Relaxed structures from a DFT study of Ge on Si's site in SiC (F-43m)

They can include metastable forms and reference structures, such as a clean host or a free molecule. Learned potentials proposed many of the starting structures, and made any amorphous part.

A periodic cell (C128GeSi127), relaxed in HSE06:
256
Lattice="-8.6976 8.6976 8.6976 8.6976 -8.6976 8.6976 8.6976 8.6976 -8.6976" pbc="T T T"
C 7.571 7.571 -7.571
Si 8.694 6.512 -6.512
Si 6.512 8.694 -6.512
C 7.608 5.428 -5.428
C 5.427 7.608 -5.428
Si 4.348 4.348 -4.348
Si 8.697 4.345 -4.345
Si 6.521 6.521 -4.346
Si 4.345 8.697 -4.345
C 3.261 3.261 -3.261
C 7.61 3.259 -3.259
C 11.957 3.263 -3.263
C 5.434 5.435 -3.26
C 9.784 5.436 -3.261
C 3.259 7.61 -3.259
C 7.61 7.61 -3.262
C 5.436 9.784 -3.261
C 3.263 11.957 -3.263
Si 4.349 2.174 -2.175
Si 8.697 2.173 -2.173
Si 13.043 2.176 -2.176
Si 2.174 4.349 -2.175
Si 6.523 4.348 -2.174
Si 10.871 4.35 -2.174
Si 4.348 6.523 -2.174
Si 8.697 6.523 -2.175
Si 2.173 8.698 -2.173
Si 6.523 8.697 -2.175
Si 4.349 10.871 -2.174
Si 2.176 13.043 -2.176
C 3.261 1.087 -1.087
C 7.61 1.086 -1.087
C 11.959 1.087 -1.088
C 1.087 3.261 -1.087
C 5.436 3.262 -1.087
C 9.785 3.261 -1.087
C 3.261 5.436 -1.087
C 7.61 5.436 -1.087
C 1.086 7.61 -1.087
C 5.436 7.611 -1.087
C 3.261 9.785 -1.087
C 1.087 11.959 -1.088
Ge 0 0 0
Si 4.349 0 0
Si 8.697 0 0
Si 13.046 0 0
Si 2.186 2.186 0.003
Si 6.523 2.174 0
Si 10.872 2.174 0
Si 0 4.349 0
Si 8.697 4.349 0
Si 4.353 4.353 0.001
Si 2.174 6.523 0
Si 6.524 6.524 0
Si 0 8.698 0
Si 4.349 8.698 0
Si 2.174 10.872 0
Si 0 13.046 0
C 3.261 -1.087 1.087
C 7.61 -1.087 1.086
C 11.959 -1.088 1.087
C 1.127 1.127 1.127
C 5.436 1.087 1.087
C 9.785 1.086 1.086
C 14.134 1.087 1.087
C -1.087 3.261 1.087
C 3.27 3.27 1.089
C 7.61 3.261 1.087
C 11.959 3.262 1.087
C 1.087 5.436 1.087
C 5.439 5.439 1.087
C 9.784 5.436 1.087
C -1.087 7.61 1.086
C 3.261 7.61 1.087
C 7.611 7.611 1.087
C 1.086 9.785 1.086
C 5.436 9.785 1.087
C -1.088 11.959 1.087
C 3.261 11.959 1.087
C 1.087 14.134 1.087
Si 4.349 -2.175 2.174
Si 8.697 -2.173 2.173
Si 13.043 -2.176 2.176
Si 2.186 0.003 2.186
Si 6.523 0 2.174
Si 10.872 0 2.174
Si 0.003 2.186 2.186
Si 4.352 2.176 2.176
Si 8.697 2.173 2.173
Si 13.046 2.174 2.174
Si -2.175 4.349 2.174
Si 6.524 4.35 2.174
Si 10.872 4.348 2.173
Si 2.176 4.352 2.176
Si 0 6.523 2.174
Si 4.349 6.524 2.174
Si 8.698 6.523 2.174
Si -2.173 8.697 2.173
Si 2.173 8.698 2.173
Si 6.523 8.698 2.174
Si 0 10.872 2.174
Si 4.348 10.872 2.173
Si -2.177 13.043 2.176
Si 2.174 13.046 2.174
C 3.261 -3.261 3.261
C 7.61 -3.259 3.259
C 11.957 -3.263 3.263
C 1.087 -1.087 3.261
C 5.436 -1.087 3.262
C 9.785 -1.087 3.261
C -1.087 1.087 3.261
C 3.27 1.089 3.27
C 7.61 1.087 3.261
C 11.959 1.087 3.262
C -3.262 3.261 3.261
C 1.089 3.27 3.27
C 5.438 3.263 3.263
C 9.785 3.259 3.259
C -1.087 5.436 3.262
C 3.263 5.438 3.263
C 7.611 5.436 3.261
C -3.259 7.61 3.259
C 1.087 7.61 3.261
C 5.436 7.611 3.261
C -1.087 9.785 3.261
C 3.259 9.785 3.259
C -3.263 11.957 3.263
C 1.086 11.959 3.262
Si 4.348 -4.348 4.348
Si 8.697 -4.345 4.345
Si 2.174 -2.175 4.349
Si 6.523 -2.174 4.348
Si 10.871 -2.174 4.35
Si 0 0 4.349
Si 8.697 0 4.349
Si -2.175 2.174 4.349
Si 6.524 2.174 4.35
Si 10.872 2.173 4.348
Si -4.348 4.348 4.348
Si 4.349 4.349 4.35
Si 8.698 4.345 4.345
Si -2.174 6.523 4.348
Si 2.174 6.524 4.35
Si 6.523 6.523 4.348
Si -4.345 8.697 4.345
Si 0 8.698 4.349
Si 4.344 8.698 4.345
Si -2.175 10.871 4.35
Si 2.173 10.872 4.348
Si 4.353 0.001 4.353
Si 2.176 2.176 4.352
Si 0 4.353 4.353
C 7.608 -5.428 5.428
C 5.434 -3.26 5.435
C 9.784 -3.262 5.436
C 3.261 -1.087 5.436
C 7.61 -1.087 5.436
C 1.087 1.087 5.436
C 5.439 1.087 5.439
C 9.784 1.087 5.436
C -1.087 3.262 5.436
C 3.263 3.263 5.438
C 7.611 3.261 5.436
C -3.26 5.435 5.435
C 1.087 5.439 5.439
C 5.436 5.436 5.436
C 9.787 5.428 5.428
C -5.428 7.608 5.428
C -1.087 7.61 5.436
C 3.261 7.611 5.436
C 7.61 7.61 5.436
C -3.262 9.784 5.436
C 1.087 9.785 5.436
C 5.427 9.787 5.428
Si 8.694 -6.512 6.512
Si 6.521 -4.346 6.521
Si 4.348 -2.174 6.523
Si 8.697 -2.175 6.523
Si 2.174 0 6.523
Si 6.524 0 6.524
Si 0 2.174 6.523
Si 4.349 2.174 6.524
Si 8.698 2.174 6.523
Si -2.174 4.348 6.523
Si 2.174 4.35 6.524
Si 6.523 4.348 6.523
Si -4.346 6.521 6.521
Si 0 6.524 6.524
Si 4.348 6.523 6.523
Si 8.701 6.512 6.512
Si -6.512 8.694 6.512
Si -2.175 8.697 6.523
Si 2.174 8.698 6.523
Si 6.511 8.701 6.512
C 7.571 -7.571 7.571
C 5.427 -5.428 7.608
C 3.259 -3.259 7.61
C 7.61 -3.262 7.61
C 1.086 -1.087 7.61
C 5.436 -1.087 7.611
C -1.087 1.086 7.61
C 3.261 1.087 7.61
C 7.611 1.087 7.611
C -3.259 3.259 7.61
C 1.087 3.261 7.61
C 5.436 3.261 7.611
C -5.428 5.428 7.608
C -1.087 5.436 7.611
C 3.261 5.436 7.611
C 7.61 5.436 7.61
C -7.571 7.571 7.571
C -3.262 7.61 7.61
C 1.087 7.611 7.611
C 5.436 7.61 7.61
Si 6.512 -6.512 8.694
Si 4.345 -4.345 8.697
Si 2.173 -2.173 8.698
Si 6.523 -2.175 8.697
Si 0 0 8.698
Si 4.349 0 8.698
Si -2.173 2.173 8.698
Si 2.173 2.173 8.698
Si 6.523 2.174 8.698
Si -4.345 4.345 8.697
Si 0 4.349 8.698
Si 4.344 4.345 8.698
Si -6.512 6.512 8.694
Si -2.175 6.523 8.697
Si 2.174 6.523 8.698
Si 6.511 6.512 8.701
C 5.436 -3.262 9.784
C 3.261 -1.087 9.785
C 1.086 1.086 9.785
C 5.436 1.087 9.785
C -1.087 3.261 9.785
C 3.259 3.259 9.785
C -3.262 5.436 9.784
C 1.087 5.436 9.785
C 5.427 5.428 9.787
Si 4.349 -2.175 10.871
Si 2.174 0 10.872
Si 0 2.174 10.872
Si 4.348 2.173 10.872
Si -2.175 4.35 10.871
Si 2.173 4.348 10.872
C 3.263 -3.263 11.957
C 1.087 -1.088 11.959
C -1.088 1.087 11.959
C 3.261 1.087 11.959
C -3.263 3.263 11.957
C 1.086 3.262 11.959
Si 2.176 -2.177 13.043
Si 0 0 13.046
Si -2.177 2.176 13.043
Si 2.174 2.174 13.046
C 1.087 1.087 14.134

A periodic cell (C128GeSi127), relaxed in DD-r2SCAN (15.3% exact exchange):
256
Lattice="-8.6887 8.6887 8.6887 8.6887 -8.6887 8.6887 8.6887 8.6887 -8.6887" pbc="T T T"
C 7.563 7.564 -7.563
Si 8.685 6.505 -6.505
Si 6.505 8.686 -6.505
C 7.6 5.422 -5.422
C 5.422 7.6 -5.422
Si 4.343 4.344 -4.343
Si 8.687 4.34 -4.34
Si 6.514 6.515 -4.341
Si 4.34 8.688 -4.34
C 3.257 3.258 -3.258
C 7.602 3.256 -3.255
C 11.944 3.26 -3.259
C 5.429 5.429 -3.256
C 9.774 5.43 -3.258
C 3.255 7.602 -3.255
C 7.602 7.602 -3.258
C 5.43 9.774 -3.258
C 3.259 11.945 -3.259
Si 4.344 2.172 -2.172
Si 8.688 2.171 -2.171
Si 13.029 2.174 -2.174
Si 2.172 4.345 -2.172
Si 6.516 4.344 -2.171
Si 10.859 4.345 -2.172
Si 4.343 6.517 -2.171
Si 8.688 6.517 -2.172
Si 2.17 8.689 -2.171
Si 6.516 8.689 -2.172
Si 4.345 10.86 -2.172
Si 2.173 13.03 -2.174
C 3.258 1.086 -1.086
C 7.602 1.085 -1.085
C 11.946 1.086 -1.086
C 1.086 3.258 -1.086
C 5.43 3.258 -1.085
C 9.774 3.258 -1.086
C 3.258 5.431 -1.085
C 7.602 5.431 -1.086
C 1.085 7.602 -1.085
C 5.43 7.603 -1.086
C 3.258 9.775 -1.086
C 1.086 11.947 -1.086
Ge -0.001 0 0
Si 4.344 0 0
Si 8.688 0 0
Si 13.032 0 0
Si 2.183 2.183 0.003
Si 6.516 2.172 0
Si 10.86 2.172 0
Si -0.001 4.344 0
Si 4.348 4.348 0.001
Si 8.688 4.344 0
Si 2.171 6.516 0
Si 6.517 6.518 0
Si -0.001 8.689 0
Si 4.344 8.689 0
Si 2.171 10.861 0
Si -0.001 13.033 0
C 3.258 -1.086 1.086
C 7.602 -1.085 1.086
C 11.946 -1.086 1.087
C 1.125 1.125 1.125
C 5.43 1.086 1.087
C 9.774 1.085 1.086
C 14.119 1.086 1.086
C -1.087 3.258 1.086
C 3.266 3.266 1.088
C 7.602 3.258 1.086
C 11.946 3.258 1.086
C 1.086 5.43 1.087
C 5.432 5.433 1.086
C 9.774 5.431 1.086
C -1.086 7.602 1.086
C 3.258 7.603 1.086
C 7.603 7.603 1.086
C 1.085 9.775 1.086
C 5.43 9.775 1.086
C -1.087 11.947 1.087
C 3.258 11.947 1.086
C 1.086 14.119 1.086
Si 4.344 -2.172 2.173
Si 8.688 -2.171 2.171
Si 13.029 -2.174 2.174
Si 2.183 0.003 2.183
Si 6.516 0 2.172
Si 10.86 0 2.172
Si 0.002 2.183 2.183
Si 4.347 2.174 2.174
Si 8.688 2.171 2.171
Si 13.032 2.172 2.173
Si -2.173 4.345 2.173
Si 2.173 4.347 2.174
Si 6.517 4.345 2.172
Si 10.86 4.344 2.172
Si 0 6.516 2.172
Si 4.345 6.517 2.172
Si 8.688 6.517 2.172
Si -2.172 8.689 2.171
Si 2.17 8.689 2.171
Si 6.516 8.689 2.172
Si -0.001 10.861 2.172
Si 4.343 10.861 2.172
Si -2.175 13.03 2.174
Si 2.172 13.033 2.173
C 3.257 -3.258 3.258
C 7.602 -3.256 3.256
C 11.944 -3.26 3.26
C 1.086 -1.086 3.258
C 5.43 -1.086 3.259
C 9.774 -1.086 3.258
C -1.087 1.086 3.258
C 3.266 1.088 3.266
C 7.602 1.086 3.258
C 11.946 1.086 3.259
C -3.259 3.258 3.258
C 1.088 3.266 3.266
C 5.432 3.26 3.26
C 9.774 3.256 3.256
C -1.086 5.431 3.259
C 3.259 5.432 3.26
C 7.603 5.43 3.258
C -3.256 7.602 3.256
C 1.085 7.603 3.258
C 5.43 7.603 3.258
C -1.087 9.775 3.258
C 3.255 9.775 3.256
C -3.26 11.945 3.26
C 1.085 11.947 3.259
Si 4.343 -4.344 4.344
Si 8.687 -4.34 4.341
Si 2.172 -2.172 4.345
Si 6.516 -2.171 4.344
Si 10.859 -2.172 4.345
Si -0.001 0 4.345
Si 4.348 0.001 4.348
Si 8.688 0 4.345
Si -2.173 2.172 4.345
Si 2.173 2.174 4.348
Si 6.517 2.172 4.345
Si 10.86 2.171 4.344
Si -4.344 4.344 4.344
Si 0 4.348 4.348
Si 4.344 4.345 4.345
Si 8.689 4.34 4.341
Si -2.172 6.517 4.344
Si 2.171 6.517 4.345
Si 6.516 6.516 4.344
Si -4.341 8.688 4.341
Si -0.001 8.689 4.345
Si 4.34 8.689 4.341
Si -2.173 10.86 4.345
Si 2.171 10.861 4.344
C 7.6 -5.422 5.423
C 5.429 -3.256 5.429
C 9.774 -3.258 5.431
C 3.258 -1.086 5.431
C 7.602 -1.086 5.431
C 1.086 1.086 5.431
C 5.432 1.086 5.433
C 9.774 1.086 5.431
C -1.086 3.258 5.431
C 3.259 3.259 5.433
C 7.602 3.258 5.431
C -3.257 5.429 5.429
C 1.086 5.433 5.433
C 5.43 5.431 5.431
C 9.776 5.422 5.423
C -5.423 7.6 5.423
C -1.087 7.603 5.431
C 3.257 7.603 5.431
C 7.602 7.603 5.431
C -3.259 9.774 5.431
C 1.085 9.775 5.431
C 5.422 9.777 5.423
Si 8.685 -6.505 6.506
Si 6.514 -4.341 6.515
Si 4.343 -2.171 6.517
Si 8.688 -2.172 6.517
Si 2.171 0 6.517
Si 6.517 0 6.518
Si 0 2.172 6.517
Si 4.344 2.172 6.518
Si 8.688 2.172 6.517
Si -2.172 4.344 6.517
Si 2.171 4.345 6.518
Si 6.516 4.344 6.517
Si -4.342 6.515 6.515
Si -0.001 6.518 6.518
Si 4.343 6.516 6.517
Si 8.691 6.505 6.506
Si -6.506 8.686 6.506
Si -2.173 8.688 6.517
Si 2.172 8.689 6.517
Si 6.505 8.692 6.506
C 7.563 -7.564 7.564
C 5.422 -5.422 7.601
C 3.255 -3.256 7.603
C 7.602 -3.258 7.603
C 1.085 -1.085 7.603
C 5.43 -1.086 7.603
C -1.086 1.085 7.603
C 3.258 1.086 7.603
C 7.603 1.086 7.603
C -3.256 3.256 7.603
C 1.085 3.258 7.603
C 5.43 3.258 7.603
C -5.423 5.422 7.601
C -1.087 5.431 7.603
C 3.257 5.43 7.603
C 7.602 5.431 7.603
C -7.564 7.563 7.564
C -3.259 7.602 7.603
C 1.086 7.603 7.603
C 5.43 7.603 7.603
Si 6.505 -6.505 8.686
Si 4.34 -4.34 8.688
Si 2.17 -2.171 8.689
Si 6.516 -2.172 8.689
Si -0.001 0 8.689
Si 4.344 0 8.689
Si -2.172 2.171 8.689
Si 2.17 2.171 8.689
Si 6.516 2.172 8.689
Si -4.341 4.34 8.688
Si -0.001 4.344 8.689
Si 4.34 4.34 8.69
Si -6.506 6.505 8.686
Si -2.173 6.517 8.689
Si 2.172 6.517 8.689
Si 6.505 6.505 8.692
C 5.43 -3.258 9.775
C 3.258 -1.086 9.775
C 1.085 1.085 9.775
C 5.43 1.086 9.775
C -1.087 3.258 9.775
C 3.255 3.256 9.775
C -3.259 5.43 9.774
C 1.085 5.431 9.775
C 5.422 5.422 9.777
Si 4.345 -2.172 10.86
Si 2.172 0 10.861
Si -0.001 2.172 10.861
Si 4.343 2.171 10.861
Si -2.173 4.345 10.86
Si 2.171 4.344 10.861
C 3.259 -3.26 11.945
C 1.086 -1.086 11.947
C -1.087 1.086 11.947
C 3.258 1.086 11.947
C -3.26 3.26 11.945
C 1.085 3.258 11.947
Si 2.174 -2.174 13.03
Si -0.001 0 13.033
Si -2.175 2.174 13.03
Si 2.172 2.172 13.033
C 1.086 1.086 14.119

A periodic cell (C128GeSi127), relaxed in r2SCAN:
256
Lattice="-8.7134 8.7134 8.7134 8.7134 -8.7134 8.7134 8.7134 8.7134 -8.7134" pbc="T T T"
C 7.584 7.584 -7.584
Si 8.71 6.524 -6.524
Si 6.523 8.711 -6.524
C 7.622 5.438 -5.438
C 5.437 7.622 -5.438
Si 4.355 4.356 -4.356
Si 8.712 4.353 -4.353
Si 6.533 6.533 -4.353
Si 4.352 8.713 -4.353
C 3.267 3.267 -3.267
C 7.624 3.265 -3.265
C 11.978 3.269 -3.269
C 5.444 5.445 -3.265
C 9.802 5.446 -3.267
C 3.264 7.624 -3.265
C 7.623 7.624 -3.267
C 5.445 9.802 -3.267
C 3.268 11.979 -3.269
Si 4.357 2.179 -2.178
Si 8.713 2.177 -2.177
Si 13.067 2.18 -2.18
Si 2.178 4.357 -2.178
Si 6.535 4.356 -2.177
Si 10.89 4.357 -2.178
Si 4.355 6.535 -2.177
Si 8.713 6.535 -2.178
Si 2.176 8.713 -2.177
Si 6.535 8.713 -2.178
Si 4.357 10.891 -2.178
Si 2.18 13.067 -2.18
C 3.267 1.089 -1.089
C 7.624 1.089 -1.088
C 11.98 1.089 -1.089
C 1.089 3.267 -1.089
C 5.446 3.268 -1.088
C 9.802 3.267 -1.089
C 3.267 5.446 -1.088
C 7.624 5.446 -1.089
C 1.088 7.624 -1.088
C 5.445 7.624 -1.089
C 3.267 9.803 -1.089
C 1.089 11.981 -1.089
Ge -0.001 0 0
Si 4.356 0 0
Si 8.713 0 0
Si 13.069 0 0
Si 2.189 2.19 0.003
Si 6.535 2.178 0
Si 10.891 2.178 0
Si -0.001 4.357 0
Si 4.36 4.361 0.001
Si 8.713 4.357 0
Si 2.178 6.535 0
Si 6.536 6.536 0
Si -0.001 8.713 0
Si 4.356 8.713 0
Si 2.178 10.892 0
Si -0.001 13.07 0
C 3.267 -1.089 1.089
C 7.624 -1.089 1.089
C 11.98 -1.089 1.09
C 1.129 1.129 1.129
C 5.445 1.089 1.09
C 9.802 1.089 1.089
C 14.159 1.089 1.089
C -1.09 3.267 1.089
C 3.275 3.276 1.092
C 7.624 3.267 1.089
C 11.98 3.268 1.089
C 1.089 5.446 1.09
C 5.448 5.449 1.09
C 9.802 5.446 1.089
C -1.089 7.624 1.089
C 3.267 7.624 1.089
C 7.624 7.625 1.089
C 1.088 9.803 1.089
C 5.445 9.802 1.089
C -1.09 11.981 1.09
C 3.267 11.981 1.089
C 1.089 14.159 1.089
Si 4.357 -2.179 2.179
Si 8.713 -2.177 2.177
Si 13.067 -2.18 2.18
Si 2.189 0.003 2.19
Si 6.535 0 2.179
Si 10.891 0 2.179
Si 0.002 2.19 2.19
Si 4.359 2.18 2.18
Si 8.713 2.177 2.177
Si 13.069 2.179 2.179
Si -2.179 4.357 2.179
Si 2.18 4.36 2.18
Si 6.535 4.357 2.178
Si 10.891 4.356 2.178
Si 0 6.535 2.179
Si 4.357 6.536 2.178
Si 8.713 6.535 2.179
Si -2.178 8.713 2.177
Si 2.176 8.713 2.177
Si 6.535 8.714 2.179
Si -0.001 10.892 2.179
Si 4.355 10.892 2.178
Si -2.181 13.067 2.18
Si 2.178 13.07 2.179
C 3.267 -3.267 3.267
C 7.624 -3.265 3.265
C 11.978 -3.269 3.269
C 1.089 -1.089 3.268
C 5.446 -1.089 3.268
C 9.802 -1.089 3.268
C -1.09 1.089 3.268
C 3.275 1.091 3.276
C 7.624 1.089 3.268
C 11.98 1.089 3.268
C -3.268 3.267 3.267
C 1.091 3.276 3.276
C 5.447 3.269 3.269
C 9.802 3.265 3.265
C -1.089 5.446 3.268
C 3.268 5.448 3.269
C 7.624 5.446 3.267
C -3.265 7.624 3.265
C 1.088 7.624 3.268
C 5.445 7.625 3.267
C -1.09 9.803 3.268
C 3.264 9.803 3.265
C -3.269 11.979 3.269
C 1.088 11.981 3.268
Si 4.355 -4.356 4.356
Si 8.712 -4.353 4.353
Si 2.178 -2.179 4.357
Si 6.535 -2.177 4.356
Si 10.89 -2.178 4.358
Si -0.001 0 4.357
Si 4.36 0.001 4.361
Si 8.713 0 4.357
Si -2.179 2.178 4.357
Si 2.18 2.18 4.36
Si 6.535 2.178 4.358
Si 10.891 2.177 4.356
Si -4.357 4.356 4.356
Si 0 4.361 4.361
Si 4.357 4.357 4.358
Si 8.713 4.353 4.353
Si -2.178 6.535 4.356
Si 2.178 6.536 4.358
Si 6.534 6.535 4.357
Si -4.353 8.713 4.353
Si -0.001 8.713 4.357
Si 4.352 8.714 4.353
Si -2.179 10.891 4.358
Si 2.177 10.892 4.356
C 7.622 -5.438 5.438
C 5.444 -3.266 5.445
C 9.802 -3.267 5.446
C 3.267 -1.089 5.446
C 7.624 -1.089 5.446
C 1.089 1.089 5.446
C 5.448 1.089 5.449
C 9.802 1.089 5.446
C -1.089 3.268 5.446
C 3.268 3.269 5.448
C 7.624 3.267 5.446
C -3.266 5.445 5.445
C 1.089 5.448 5.449
C 5.446 5.446 5.446
C 9.804 5.438 5.438
C -5.438 7.622 5.438
C -1.09 7.624 5.446
C 3.267 7.625 5.446
C 7.624 7.624 5.446
C -3.268 9.802 5.446
C 1.089 9.802 5.446
C 5.437 9.805 5.438
Si 8.71 -6.524 6.524
Si 6.533 -4.354 6.533
Si 4.355 -2.177 6.535
Si 8.713 -2.178 6.535
Si 2.178 0 6.535
Si 6.536 0 6.537
Si 0 2.178 6.535
Si 4.357 2.178 6.536
Si 8.713 2.178 6.535
Si -2.178 4.356 6.535
Si 2.178 4.357 6.536
Si 6.534 4.356 6.535
Si -4.354 6.533 6.533
Si -0.001 6.536 6.537
Si 4.356 6.535 6.535
Si 8.716 6.524 6.524
Si -6.524 8.711 6.524
Si -2.179 8.713 6.535
Si 2.178 8.714 6.535
Si 6.523 8.716 6.524
C 7.584 -7.584 7.584
C 5.437 -5.438 7.622
C 3.264 -3.265 7.624
C 7.623 -3.267 7.624
C 1.088 -1.089 7.624
C 5.445 -1.089 7.625
C -1.089 1.089 7.624
C 3.267 1.089 7.625
C 7.624 1.089 7.625
C -3.266 3.265 7.624
C 1.088 3.267 7.625
C 5.445 3.267 7.625
C -5.438 5.438 7.622
C -1.09 5.446 7.625
C 3.267 5.446 7.625
C 7.624 5.446 7.624
C -7.585 7.584 7.584
C -3.268 7.624 7.624
C 1.089 7.625 7.625
C 5.445 7.624 7.624
Si 6.523 -6.524 8.711
Si 4.352 -4.353 8.713
Si 2.177 -2.177 8.714
Si 6.535 -2.178 8.714
Si -0.001 0 8.714
Si 4.356 0 8.714
Si -2.178 2.177 8.714
Si 2.176 2.177 8.714
Si 6.535 2.178 8.714
Si -4.353 4.353 8.713
Si -0.001 4.357 8.714
Si 4.352 4.353 8.714
Si -6.524 6.524 8.711
Si -2.179 6.535 8.714
Si 2.178 6.535 8.714
Si 6.523 6.524 8.716
C 5.445 -3.267 9.802
C 3.267 -1.089 9.803
C 1.088 1.089 9.803
C 5.445 1.089 9.803
C -1.09 3.267 9.803
C 3.264 3.265 9.803
C -3.268 5.446 9.802
C 1.089 5.446 9.803
C 5.437 5.438 9.805
Si 4.357 -2.178 10.891
Si 2.178 0 10.892
Si -0.001 2.178 10.892
Si 4.355 2.178 10.892
Si -2.179 4.357 10.891
Si 2.177 4.356 10.892
C 3.268 -3.269 11.979
C 1.089 -1.089 11.981
C -1.09 1.089 11.981
C 3.267 1.089 11.981
C -3.269 3.269 11.979
C 1.088 3.268 11.981
Si 2.18 -2.18 13.067
Si -0.001 0 13.07
Si -2.181 2.18 13.067
Si 2.178 2.179 13.07
C 1.089 1.089 14.16
